Relaxed surfaces of Ni6Re4Nb2P11S2 (R3m)

Miller indices refer to the conventional cell with roughly a = 3.3 Å, c = 110.1 Å. A slab's termination, or an adsorbate's site, needn't be the most stable one. Unless it was free, the lattice is the bulk crystal's, which may come from another functional.

A (0001) slab (2 Nb, 6 Ni, 11 P, 4 Re and 2 S atoms), relaxed in r2SCAN:
25
Lattice="3.3811 0 0 -1.6905 2.9281 0 0 0 47.4423" pbc="T T F"
S 0 0 7.391
Nb 1.691 0.976 8.929
P 0 0 10.539
Ni 1.691 0.976 11.756
P 0 1.952 12.958
Re 1.691 0.976 14.432
P 0 1.952 15.855
Ni 1.691 0.976 17.124
P 0 0 18.389
Re 1.691 0.976 19.809
P 0 0 21.252
Ni 1.691 0.976 22.487
P 0 1.952 23.721
Ni 1.691 0.976 24.955
P 0 0 26.191
Re 1.691 0.976 27.633
P 0 0 29.053
Ni 1.691 0.976 30.318
P 0 1.952 31.588
Re 1.691 0.976 33.011
P 0 1.952 34.484
Ni 1.691 0.976 35.687
P 0 0 36.903
Nb 1.691 0.976 38.513
S 0 0 40.051
